Relaxed structures: R-3m LiRhO2(10-14) on P-4m2 InGaAs2(100) [zincblende (110)]

4 cells of LiRhO2(10-14) on 3 of InGaAs2(100), with [20-2-1] along [001]; the film is strained by +2.1% and +1.7% in the plane and −1.6% along its normal. The learned potential PET-MAD placed the film on the substrate, for up to three pairs of terminations. DFT then relaxed up to 6 Å on each side of the interface, with the rest of the substrate held and the rest of the film rigid, and the same atoms of each slab alone.

The interface (36 As, 18 Ga, 18 In, 36 Li, 72 O and 36 Rh atoms), relaxed in r2SCAN+rVV10:
216
Lattice="0 5.929 0 -12.3861 0 0 0 0 56" pbc="T T F"
As -10.328 4.101 7.194
As -6.199 4.101 7.194
As -2.07 4.101 7.194
In -8.263 5.509 7.832
In -4.135 5.509 7.832
In -0.006 5.509 7.832
As -8.257 1.605 9.441
As -4.128 1.605 9.441
As 0 1.605 9.441
Ga -10.32 2.978 9.394
Ga -6.192 2.978 9.394
Ga -2.063 2.978 9.394
As -10.321 4.307 11.509
As -6.193 4.307 11.509
As -2.064 4.307 11.509
In -8.256 5.923 11.532
In -4.128 5.923 11.532
In 0.001 5.923 11.532
As -8.257 1.602 13.582
As -4.129 1.602 13.582
As 0 1.602 13.582
Ga -10.322 2.965 13.582
Ga -6.193 2.965 13.582
Ga -2.064 2.965 13.582
In -8.257 0 15.646
In -4.129 0 15.646
In 0 0 15.646
As -10.322 4.327 15.646
As -6.193 4.327 15.646
As -2.064 4.327 15.646
As -8.257 1.602 17.71
As -4.129 1.602 17.71
As 0 1.602 17.71
Ga -10.322 2.965 17.71
Ga -6.193 2.965 17.71
Ga -2.064 2.965 17.71
In -8.257 0 19.775
In -4.129 0 19.775
In 0 0 19.775
As -10.322 4.327 19.775
As -6.193 4.327 19.775
As -2.064 4.327 19.775
As -8.257 1.602 21.839
As -4.129 1.602 21.839
As 0 1.602 21.839
Ga -10.322 2.965 21.839
Ga -6.193 2.965 21.839
Ga -2.064 2.965 21.839
In -8.257 0 23.904
In -4.129 0 23.904
In 0 0 23.904
As -10.322 4.327 23.904
As -6.193 4.327 23.904
As -2.064 4.327 23.904
As -8.307 1.653 25.922
As -4.084 1.653 25.922
Ga -6.195 2.919 25.916
As -0.002 1.535 26.045
Ga -10.395 2.982 25.987
Ga -1.995 2.981 25.987
As -6.197 4.409 27.834
In -8.311 5.835 27.83
In -4.082 5.834 27.83
As -10.385 4.344 28.089
As -2.008 4.343 28.09
In -0.003 0.08 28.286
As -8.07 1.564 29.779
As -4.329 1.563 29.779
Ga -6.199 3.027 29.815
As -0.006 1.955 30.12
Ga -9.966 2.934 30.097
Ga -2.433 2.934 30.096
O -6.199 3.23 31.736
O -9.429 3.271 31.931
O -2.971 3.271 31.93
Rh -7.792 1.752 32.114
Rh -4.608 1.752 32.113
Rh -10.944 1.772 32.211
Rh -1.456 1.772 32.21
O -6.2 0.483 32.349
O -9.312 0.422 32.371
O -3.088 0.421 32.371
Li -7.868 4.698 32.369
Li -4.534 4.699 32.367
O -0.007 0.381 32.483
O -0.008 3.181 32.508
Li -10.95 4.625 32.523
Li -1.456 4.629 32.52
Rh -6.2 0.287 34.35
Rh -9.282 0.286 34.38
Rh -3.117 0.287 34.38
O -10.785 1.672 34.364
O -7.729 1.689 34.361
O -4.671 1.689 34.361
O -1.614 1.673 34.365
O -7.741 4.813 34.387
O -4.656 4.813 34.387
O -10.847 4.876 34.45
O -1.551 4.876 34.45
Rh -0.006 0.311 34.455
Li -9.244 3.08 34.509
Li -6.211 3.09 34.497
Li -3.181 3.081 34.51
Li -0.03 3.134 34.476
O -6.2 0.052 36.421
O -9.281 0.062 36.452
O -3.118 0.062 36.452
O -0.006 0.068 36.509
Li -10.827 1.617 36.496
Li -7.741 1.599 36.465
Li -4.686 1.599 36.465
Li -1.601 1.616 36.496
O -9.297 3.245 36.487
O -6.199 3.235 36.486
O -3.102 3.245 36.487
O -0.007 3.255 36.49
Rh -10.841 4.625 36.475
Rh -7.745 4.61 36.45
Rh -4.656 4.611 36.451
Rh -1.559 4.626 36.475
Li -9.297 0.053 38.525
Li -6.201 0.053 38.525
Li -3.105 0.053 38.525
Li -0.008 0.053 38.525
O -10.846 1.639 38.545
O -7.749 1.639 38.545
O -4.653 1.639 38.545
O -1.556 1.639 38.545
Rh -9.298 3.017 38.525
Rh -6.201 3.017 38.525
Rh -3.105 3.017 38.525
Rh -0.008 3.017 38.525
O -10.846 4.396 38.506
O -7.749 4.396 38.506
O -4.653 4.396 38.506
O -1.556 4.396 38.506
O -9.297 0.032 40.611
O -6.201 0.032 40.611
O -3.105 0.032 40.611
O -0.008 0.032 40.611
Rh -10.846 1.41 40.591
Rh -7.749 1.41 40.591
Rh -4.653 1.41 40.591
Rh -1.556 1.41 40.591
O -9.297 2.789 40.572
O -6.201 2.789 40.572
O -3.104 2.789 40.572
O -0.008 2.789 40.572
Li -10.846 4.375 40.591
Li -7.749 4.375 40.591
Li -4.653 4.375 40.591
Li -1.556 4.375 40.591
O -10.846 1.182 42.638
O -7.749 1.182 42.638
O -4.653 1.182 42.638
O -1.556 1.182 42.638
Li -9.297 2.768 42.657
Li -6.201 2.768 42.657
Li -3.105 2.768 42.657
Li -0.008 2.768 42.657
O -10.846 4.354 42.677
O -7.749 4.354 42.677
O -4.653 4.354 42.677
O -1.556 4.354 42.677
Rh -9.298 5.732 42.657
Rh -6.201 5.732 42.657
Rh -3.105 5.732 42.657
Rh -0.008 5.732 42.657
Li -10.871 1.196 44.658
Li -7.774 1.196 44.658
Li -4.678 1.196 44.658
Li -1.581 1.196 44.658
O -9.293 2.748 44.694
O -6.197 2.748 44.694
O -3.101 2.748 44.694
O -0.004 2.748 44.694
Rh -10.844 4.127 44.713
Rh -7.747 4.127 44.713
Rh -4.651 4.127 44.713
Rh -1.554 4.127 44.713
O -9.293 5.509 44.709
O -6.197 5.509 44.709
O -3.1 5.509 44.709
O -0.004 5.509 44.709
O -10.843 3.878 46.744
O -7.747 3.878 46.744
O -4.65 3.878 46.744
O -1.553 3.878 46.744
Rh -9.297 2.514 46.776
Rh -6.2 2.514 46.776
Rh -3.104 2.514 46.776
Rh -0.007 2.514 46.776
Li -9.318 5.47 46.793
Li -6.221 5.47 46.793
Li -3.125 5.47 46.793
Li -0.028 5.47 46.793
O -10.843 1.15 46.862
O -7.747 1.15 46.862
O -4.65 1.15 46.862
O -1.554 1.15 46.862
Rh -10.85 0.927 48.836
Rh -7.753 0.927 48.836
Rh -4.657 0.927 48.836
Rh -1.56 0.927 48.836
O -9.301 2.322 48.802
O -6.205 2.322 48.802
O -3.108 2.322 48.802
O -0.011 2.322 48.802
Li -10.849 4.098 48.777
Li -7.753 4.098 48.777
Li -4.656 4.098 48.777
Li -1.56 4.098 48.777
O -9.301 5.516 48.772
O -6.204 5.516 48.772
O -3.108 5.516 48.772
O -0.011 5.516 48.772

The strained slab of R-3m LiRhO2(10-14) alone (36 Li, 72 O and 36 Rh atoms), relaxed in r2SCAN+rVV10:
144
Lattice="0 5.929 0 -12.3861 0 0 0 0 30.24" pbc="T T F"
O -9.297 0.534 6.896
O -6.201 0.536 6.897
O -3.105 0.534 6.896
O -0.008 0.532 6.896
Rh -10.846 1.943 6.858
Rh -7.75 1.945 6.858
Rh -4.654 1.944 6.858
Rh -1.557 1.943 6.858
O -9.299 3.264 6.905
O -6.202 3.265 6.904
O -3.104 3.264 6.905
O -0.009 3.263 6.905
Li -10.86 4.703 6.932
Li -7.762 4.707 6.93
Li -4.654 4.706 6.93
Li -1.557 4.703 6.932
O -10.844 1.688 8.822
O -7.747 1.688 8.822
O -4.65 1.688 8.822
O -1.554 1.688 8.822
Rh -9.296 0.335 8.91
Rh -6.2 0.335 8.91
Rh -3.103 0.334 8.91
Rh -0.007 0.334 8.91
Li -9.324 3.312 8.9
Li -6.226 3.317 8.898
Li -3.128 3.312 8.901
Li -0.033 3.308 8.902
O -10.843 4.904 8.961
O -7.747 4.904 8.961
O -4.651 4.904 8.961
O -1.554 4.904 8.961
O -9.296 0.094 10.992
O -6.199 0.094 10.992
O -3.103 0.093 10.992
O -0.006 0.093 10.992
Li -10.869 1.642 11.037
Li -7.772 1.645 11.035
Li -4.679 1.645 11.035
Li -1.582 1.642 11.037
O -9.296 3.269 11.003
O -6.2 3.269 11.003
O -3.103 3.269 11.003
O -0.007 3.269 11.003
Rh -10.845 4.649 10.992
Rh -7.749 4.65 10.992
Rh -4.652 4.65 10.992
Rh -1.556 4.649 10.992
O -10.847 4.421 13.033
O -7.75 4.421 13.033
O -4.654 4.421 13.033
O -1.557 4.421 13.033
Li -9.299 0.079 13.052
Li -6.202 0.079 13.052
Li -3.106 0.079 13.052
Li -0.009 0.079 13.052
O -10.847 1.664 13.071
O -7.75 1.664 13.071
O -4.654 1.664 13.071
O -1.557 1.664 13.071
Rh -9.299 3.043 13.052
Rh -6.202 3.043 13.052
Rh -3.106 3.043 13.052
Rh -0.009 3.043 13.052
O -9.299 0.057 15.137
O -6.202 0.057 15.137
O -3.106 0.057 15.137
O -0.009 0.057 15.137
Rh -10.847 1.436 15.118
Rh -7.75 1.436 15.118
Rh -4.654 1.436 15.118
Rh -1.558 1.436 15.118
O -9.299 2.814 15.099
O -6.202 2.814 15.099
O -3.106 2.814 15.099
O -0.009 2.814 15.099
Li -10.847 4.401 15.118
Li -7.75 4.401 15.118
Li -4.654 4.401 15.118
Li -1.557 4.401 15.118
O -10.847 1.207 17.165
O -7.75 1.207 17.165
O -4.654 1.207 17.165
O -1.557 1.207 17.165
Li -9.299 2.794 17.184
Li -6.202 2.794 17.184
Li -3.106 2.794 17.184
Li -0.009 2.794 17.184
O -10.847 4.379 17.203
O -7.75 4.379 17.203
O -4.654 4.379 17.203
O -1.557 4.379 17.203
Rh -9.299 5.758 17.184
Rh -6.202 5.758 17.184
Rh -3.106 5.758 17.184
Rh -0.009 5.758 17.184
Li -10.872 1.221 19.185
Li -7.775 1.221 19.185
Li -4.679 1.221 19.185
Li -1.582 1.221 19.185
O -9.295 2.774 19.22
O -6.198 2.774 19.22
O -3.102 2.774 19.22
O -0.005 2.774 19.22
Rh -10.845 4.152 19.239
Rh -7.749 4.152 19.239
Rh -4.652 4.152 19.239
Rh -1.556 4.152 19.239
O -9.294 5.534 19.235
O -6.198 5.534 19.235
O -3.102 5.534 19.235
O -0.005 5.534 19.235
Rh -9.298 2.539 21.303
Rh -6.202 2.539 21.303
Rh -3.105 2.539 21.303
Rh -0.008 2.539 21.303
O -10.844 3.904 21.27
O -7.748 3.904 21.27
O -4.651 3.904 21.27
O -1.555 3.904 21.27
Li -9.319 5.495 21.319
Li -6.223 5.495 21.319
Li -3.126 5.495 21.319
Li -0.03 5.495 21.319
O -10.845 1.175 21.389
O -7.748 1.175 21.389
O -4.651 1.175 21.389
O -1.555 1.175 21.389
O -9.302 2.347 23.329
O -6.206 2.347 23.329
O -3.109 2.347 23.329
O -0.013 2.347 23.329
Li -10.85 4.124 23.304
Li -7.754 4.124 23.304
Li -4.657 4.124 23.304
Li -1.561 4.124 23.304
O -9.302 5.542 23.298
O -6.205 5.542 23.298
O -3.109 5.542 23.298
O -0.012 5.542 23.298
Rh -10.851 0.953 23.362
Rh -7.754 0.953 23.362
Rh -4.658 0.953 23.362
Rh -1.561 0.953 23.362

The interface (36 As, 18 Ga, 18 In, 36 Li, 72 O and 36 Rh atoms), relaxed in r2SCAN+rVV10:
216
Lattice="0 5.929 0 -12.3861 0 0 0 0 56" pbc="T T F"
As -8.261 1.472 7.09
As -4.133 1.472 7.09
As -0.004 1.472 7.09
Ga -10.325 2.571 7.859
Ga -6.197 2.571 7.859
Ga -2.068 2.571 7.859
In -8.256 0.029 9.325
In -4.128 0.029 9.325
In 0.001 0.029 9.325
As -10.323 4.346 9.52
As -6.194 4.346 9.52
As -2.065 4.346 9.52
As -12.384 1.565 11.496
As -8.255 1.565 11.496
As -4.127 1.565 11.496
Ga -10.32 2.944 11.561
Ga -6.191 2.944 11.561
Ga -2.063 2.944 11.561
In -8.257 0 13.597
In -4.129 0 13.597
In 0 0 13.597
As -10.322 4.327 13.597
As -6.193 4.327 13.597
As -2.064 4.327 13.597
As -8.257 1.602 15.661
As -4.129 1.602 15.661
As 0 1.602 15.661
Ga -10.322 2.965 15.661
Ga -6.193 2.965 15.661
Ga -2.064 2.965 15.661
In -8.257 0 17.726
In -4.129 0 17.726
In 0 0 17.726
As -10.322 4.327 17.726
As -6.193 4.327 17.726
As -2.064 4.327 17.726
As -8.257 1.602 19.79
As -4.129 1.602 19.79
As 0 1.602 19.79
Ga -10.322 2.965 19.79
Ga -6.193 2.965 19.79
Ga -2.064 2.965 19.79
In -8.257 0 21.854
In -4.129 0 21.854
In 0 0 21.854
As -10.322 4.327 21.854
As -6.193 4.327 21.854
As -2.064 4.327 21.854
As -8.257 1.602 23.919
As -4.129 1.602 23.919
As 0 1.602 23.919
Ga -10.322 2.965 23.919
Ga -6.193 2.965 23.919
Ga -2.064 2.965 23.919
As -10.371 4.386 25.913
As -6.143 4.386 25.913
In -4.08 0.063 26.042
In -0.049 0.063 26.042
As -2.064 4.334 25.998
In -8.257 5.894 25.962
As -8.257 1.699 27.911
Ga -10.323 2.97 27.893
Ga -6.192 2.97 27.893
As -4.113 1.68 28.137
As -0.015 1.68 28.138
Ga -2.064 3.053 28.121
As -10.181 4.37 29.834
As -6.33 4.371 29.834
In -8.256 0.105 29.91
In -12.21 5.868 30.089
In -4.301 5.869 30.088
As -2.064 4.402 30.179
O -8.258 5.815 32.085
Rh -9.859 4.357 32.217
Rh -6.653 4.358 32.217
O -11.48 5.83 32.222
O -5.03 5.833 32.222
O -8.256 3.071 32.41
Rh -3.512 4.351 32.356
Rh -0.613 4.35 32.356
Li -9.963 1.331 32.538
Li -6.526 1.337 32.538
O -11.375 3.001 32.456
O -5.138 3.003 32.456
O -2.063 2.948 32.595
O -2.062 5.761 32.637
Li -3.479 1.28 32.694
Li -0.634 1.279 32.694
Rh -8.255 2.879 34.425
O -9.783 4.273 34.405
O -6.727 4.274 34.405
O -3.673 4.266 34.45
O -0.45 4.265 34.448
O -9.799 1.483 34.499
O -6.71 1.484 34.499
Rh -11.335 2.879 34.476
Rh -5.174 2.88 34.476
Li -11.297 5.705 34.532
Li -8.257 5.737 34.465
Li -5.219 5.705 34.533
O -0.521 1.549 34.573
O -3.602 1.55 34.573
Rh -2.062 2.906 34.572
Li -2.066 5.725 34.598
O -8.254 2.657 36.509
Rh -9.797 1.28 36.551
Rh -6.712 1.28 36.551
Rh -3.615 1.296 36.585
Rh -0.507 1.296 36.585
O -11.335 2.665 36.554
O -5.174 2.666 36.554
O -2.061 2.669 36.628
Li -9.77 4.211 36.55
Li -6.751 4.211 36.551
Li -3.672 4.213 36.608
Li -0.462 4.212 36.608
O -11.35 5.841 36.584
O -8.254 5.831 36.579
O -5.159 5.842 36.584
O -2.061 5.855 36.594
O -9.803 1.064 38.609
O -6.706 1.064 38.609
O -3.61 1.064 38.609
O -0.513 1.064 38.609
Li -11.351 2.65 38.628
Li -8.255 2.65 38.628
Li -5.158 2.65 38.628
Li -2.062 2.65 38.628
O -9.803 4.236 38.647
O -6.706 4.236 38.647
O -3.61 4.236 38.647
O -0.513 4.236 38.647
Rh -11.351 5.614 38.628
Rh -8.255 5.614 38.628
Rh -5.158 5.614 38.628
Rh -2.062 5.614 38.628
Li -9.803 1.043 40.694
Li -6.706 1.043 40.694
Li -3.61 1.043 40.694
Li -0.513 1.043 40.694
O -11.351 2.629 40.713
O -8.255 2.629 40.713
O -5.158 2.629 40.713
O -2.062 2.629 40.713
Rh -9.803 4.007 40.694
Rh -6.706 4.007 40.694
Rh -3.61 4.007 40.694
Rh -0.513 4.007 40.694
O -11.351 5.386 40.675
O -8.255 5.386 40.675
O -5.158 5.386 40.675
O -2.062 5.386 40.675
O -9.803 3.779 42.741
O -6.706 3.779 42.741
O -3.61 3.779 42.741
O -0.513 3.779 42.741
O -9.803 1.022 42.779
O -6.706 1.022 42.779
O -3.61 1.022 42.779
O -0.513 1.022 42.779
Rh -11.351 2.4 42.76
Rh -8.255 2.4 42.76
Rh -5.158 2.4 42.76
Rh -2.062 2.4 42.76
Li -11.351 5.365 42.76
Li -8.255 5.365 42.76
Li -5.158 5.365 42.76
Li -2.062 5.365 42.76
Rh -9.801 0.795 44.815
Rh -6.705 0.795 44.815
Rh -3.608 0.795 44.815
Rh -0.511 0.795 44.815
O -11.347 2.177 44.811
O -8.251 2.177 44.811
O -5.154 2.177 44.811
O -2.057 2.177 44.811
Li -9.828 3.792 44.761
Li -6.731 3.792 44.761
Li -3.635 3.792 44.761
Li -0.538 3.792 44.761
O -11.347 5.345 44.796
O -8.251 5.345 44.796
O -5.154 5.345 44.796
O -2.058 5.345 44.796
O -9.8 0.546 46.847
O -6.704 0.546 46.847
O -3.607 0.546 46.847
O -0.51 0.546 46.847
Li -11.371 2.138 46.895
Li -8.275 2.138 46.895
Li -5.178 2.138 46.895
Li -2.082 2.138 46.895
Rh -11.35 5.11 46.879
Rh -8.254 5.11 46.879
Rh -5.157 5.11 46.879
Rh -2.061 5.11 46.879
O -9.8 3.747 46.965
O -6.704 3.747 46.965
O -3.607 3.747 46.965
O -0.511 3.747 46.965
Li -9.806 0.766 48.88
Li -6.71 0.766 48.88
Li -3.613 0.766 48.88
Li -0.517 0.766 48.88
O -11.354 2.184 48.874
O -8.258 2.184 48.874
O -5.161 2.184 48.874
O -2.065 2.184 48.874
Rh -9.807 3.524 48.938
Rh -6.71 3.524 48.938
Rh -3.614 3.524 48.938
Rh -0.517 3.524 48.938
O -11.355 4.918 48.905
O -8.258 4.918 48.905
O -5.162 4.918 48.905
O -2.065 4.918 48.905
